Relaxed crystal structures

CoGeO3 (R3c), relaxed in r2SCAN+U:
{"group": "R3c", "cell": {"a": 5.038, "c": 13.071}, "sites": [["Co", "6a", 0, 0, 0.287], ["Ge", "6a", 0, 0, 0.0046], ["O", "18b", 0.0559, 0.3468, 0.0742]]}

SrCoGeO4 (Cc), relaxed in r2SCAN+U:
{"group": "Cc", "cell": {"a": 5.34, "b": 8.911, "c": 8.467, "beta": 90.59}, "sites": [["Sr", "4a", 0.03, -0.0101, 0.25], ["Co", "4a", 0.9934, 0.3009, 0.0758], ["Ge", "4a", 0.4825, 0.1492, 0.9763], ["O", "4a", 0.3471, 0.262, 0.1219], ["O", "4a", 0.8253, 0.4742, -0.0109], ["O", "4a", 0.8068, 0.1194, 0.9941], ["O", "4a", 0.8789, 0.2752, 0.2956]]}

CoGeO3 (P-31c), relaxed in r2SCAN+U:
{"group": "P-31c", "cell": {"a": 4.959, "c": 9.395}, "sites": [["Co", "4f", "1/3", "2/3", 0.9497], ["Ge", "2a", 0, 0, 0.25], ["Ge", "2c", "1/3", "2/3", 0.25], ["O", "12i", 0.3003, 0.3393, 0.1367]]}

SrCoGe2O6 (R3), relaxed in r2SCAN+U:
{"group": "R3", "cell": {"a": 5.129, "c": 14.778}, "sites": [["Sr", "3a", 0, 0, 0.355], ["Co", "3a", 0, 0, 0.6144], ["Ge", "3a", 0, 0, 0.1397], ["Ge", "3a", 0, 0, 0.8217], ["O", "9b", 0.3237, 0.0151, 0.2184], ["O", "9b", 0.6782, 0.9052, 0.7398]]}

SrCoGe2O6 (C2/m), relaxed in r2SCAN+U:
{"group": "C2/m", "cell": {"a": 5.053, "b": 8.725, "c": 6.224, "beta": 108.78}, "sites": [["Co", "2a", 0, 0, 0], ["Ge", "4g", 0, 0.3319, 0], ["Sr", "2d", 0, 0.5, 0.5], ["O", "4i", 0.7053, 0, 0.1758], ["O", "8j", 0.2505, 0.1787, 0.1731]]}

SrCoGe2O6 (R-3), relaxed in r2SCAN+U:
{"group": "R-3", "cell": {"a": 5.05, "c": 17.989}, "sites": [["Co", "3a", 0, 0, 0], ["Sr", "3b", 0, 0, 0.5], ["Ge", "6c", 0, 0, 0.3258], ["O", "18f", 0.3582, 0.9931, 0.0571]]}

SrCoGe2O6 (P63), relaxed in r2SCAN+U:
{"group": "P6_3", "cell": {"a": 5.04, "c": 11.737}, "sites": [["Ge", "2a", 0, 0, 0], ["Ge", "2b", "1/3", "2/3", 0.989], ["Co", "2b", "1/3", "2/3", 0.5223], ["Sr", "2b", "1/3", "2/3", 0.2569], ["O", "6c", 0.6625, 0.7023, 0.0865], ["O", "6c", 0.6697, 0.9835, 0.9117]]}

SrCoGe2O6 (R3), relaxed in r2SCAN+U:
{"group": "R3", "cell": {"a": 5.041, "c": 17.612}, "sites": [["Sr", "3a", 0, 0, 0.355], ["Co", "3a", 0, 0, 0.532], ["Ge", "3a", 0, 0, 0.1763], ["Ge", "3a", 0, 0, 0.8505], ["O", "9b", 0.3292, 0.0357, 0.2413], ["O", "9b", 0.6699, 0.9834, 0.7916]]}
